Relaxed structures from a DFT study of interstitial O next to interstitial O in In2O3 (Ia-3)

They can include metastable forms and reference structures, such as a clean host or a free molecule. Learned potentials proposed many of the starting structures, and made any amorphous part.

A periodic cell (In64O98, charge -2), relaxed in HSEsol:
162
Lattice="-10.0584 0 10.0584 -10.0584 0 -10.0584 0 -10.0584 -10.0584" pbc="T T T"
In -10.375 -10.049 -17.612
O -8.853 -8.955 -16.635
O -11.58 -8.836 -16.16
In -10.049 -7.539 -15.418
In -7.535 -9.719 -15.087
O -13.537 -8.874 -13.981
O -8.944 -8.505 -13.893
O -11.156 -6.575 -13.907
O -6.207 -8.947 -13.547
In -4.668 -10.055 -12.608
In -12.569 -7.582 -12.601
In -7.532 -7.557 -12.56
In -10.394 -5.027 -12.56
O -11.241 -8.978 -11.61
O -8.871 -6.139 -11.602
O -13.994 -8.529 -11.256
O -8.508 -8.878 -11.166
O -3.937 -8.491 -11.221
O -6.131 -6.58 -11.241
O -11.624 -6.274 -11.236
O -11.178 -3.494 -11.231
In -10.055 -7.54 -10.395
In -12.747 -4.815 -10.238
In -12.587 -9.713 -10.056
In -2.644 -9.782 -9.961
In -7.536 -5.388 -10.045
In -15.122 -7.588 -9.724
In -5.012 -7.508 -9.692
In -10.025 -2.515 -9.736
O -6.564 -8.92 -8.975
O -13.604 -6.327 -9.008
O -11.422 -1.13 -9.025
O -16.649 -8.884 -8.947
O -11.166 -8.486 -8.88
O -8.873 -6.668 -8.866
O -3.457 -6.128 -8.943
O -8.511 -3.876 -8.94
O -13.982 -3.676 -8.934
O -1.133 -8.487 -8.848
O -11.229 -4.854 -8.826
O -13.895 -8.977 -8.497
O -16.311 -6.14 -8.501
O -6.208 -6.129 -8.488
O -8.799 -1.102 -8.488
O -3.891 -8.686 -8.367
O -11.121 -3.583 -8.135
In -12.804 -2.279 -7.697
In -12.553 -7.502 -7.57
In -10.424 -10.044 -7.544
In -7.49 -7.615 -7.537
In -17.609 -7.544 -7.545
In -2.486 -7.478 -7.514
In -9.601 -5.125 -7.485
In -14.765 -5.045 -7.548
In -4.675 -5.013 -7.543
In -7.535 -2.523 -7.545
O -8.879 -8.969 -6.564
O -1.184 -6.093 -6.555
O -16.301 -3.956 -6.56
O -6.208 -3.925 -6.588
O -11.198 -6.154 -6.509
O -13.941 -1.022 -6.364
O -11.625 -8.864 -6.15
O -16.18 -8.496 -6.218
O -6.118 -8.544 -6.21
O -13.965 -6.566 -6.228
O -3.93 -6.529 -6.172
O -13.564 -3.8 -6.17
O -8.908 -3.502 -6.192
O -11.179 -1.511 -6.238
O -8.441 -6.267 -6.095
O -18.569 -6.224 -6.13
O -3.464 -3.826 -6.13
O -6.578 -1.182 -6.138
In -5.03 -2.513 -5.392
In -10.057 -7.567 -5.336
In -15.094 -2.514 -5.341
In -12.57 -5.328 -5.054
In -7.514 -9.741 -5.048
In -2.529 -5.356 -5.003
In -17.605 -4.704 -5.024
In -7.53 -4.689 -5.005
In -12.536 -0.324 -4.999
In -5.034 -7.554 -4.698
In -15.072 -7.532 -4.697
In -10.071 -2.512 -4.732
O -13.526 -8.85 -3.942
O -16.641 -6.226 -3.917
O -6.58 -6.222 -3.909
O -11.607 -3.835 -3.929
O -1.527 -3.841 -3.934
O -6.139 -3.47 -3.857
O -3.917 -1.549 -3.93
O -8.5 -1.192 -3.933
O -8.942 -8.524 -3.832
O -11.167 -6.584 -3.82
O -16.196 -3.49 -3.827
O -13.995 -1.581 -3.768
O -6.213 -8.962 -3.468
O -13.895 -6.121 -3.486
O -18.925 -3.932 -3.473
O -8.877 -3.917 -3.468
O -11.234 -1.113 -3.47
O -3.849 -6.137 -3.445
In -2.481 -2.508 -2.576
In -9.732 -10.053 -2.502
In -12.571 -7.553 -2.489
In -7.546 -7.557 -2.506
In -15.423 -5.035 -2.509
In -10.395 -5.035 -2.515
In -5.398 -5.017 -2.508
In -17.596 -2.521 -2.516
In -12.57 -2.516 -2.507
In -7.524 -2.515 -2.496
In -14.749 -0.015 -2.512
In -9.708 -0.01 -2.518
O -3.878 -3.862 -1.632
O -6.191 -1.09 -1.565
O -11.248 -8.949 -1.541
O -8.878 -6.151 -1.549
O -13.904 -3.929 -1.55
O -16.277 -1.11 -1.547
O -3.352 -1.121 -1.363
O -6.143 -6.598 -1.183
O -11.162 -3.469 -1.192
O -18.998 -1.563 -1.204
O -8.967 -1.561 -1.198
O -8.5 -8.884 -1.093
O -11.613 -6.2 -1.1
O -16.644 -3.848 -1.094
O -6.581 -3.849 -1.111
O -13.532 -1.195 -1.086
In -10.091 -7.569 -0.332
In -15.085 -2.514 -0.342
In -4.939 -2.378 -0.267
In -7.55 -5.358 -0.005
In -12.569 -4.663 -0.003
In -17.597 -0.352 0.002
In -7.575 -0.368 0.003
In -10.077 -2.504 0.345
O -8.568 -3.876 1.099
O -6.406 -1.709 1.123
O -11.64 -1.177 1.096
O -3.966 -1.074 1.088
O -8.97 -6.605 1.186
O -13.991 -3.443 1.191
O -16.177 -1.56 1.186
O -11.26 -3.911 1.556
O -8.956 -1.104 1.563
In -5.297 -0.091 2.395
In -9.734 -5.044 2.498
In -12.578 -2.503 2.507
In -7.611 -2.543 2.54
In -15.426 -0.003 2.511
O -13.9 -1.099 3.446
O -11.165 -1.554 3.829
O -8.985 -3.506 3.852
O -6.59 -1.216 3.893
In -12.58 -0.333 5.003
In -10.043 -2.499 5.359
O -8.482 -1.194 6.133
O -11.208 -1.086 6.524
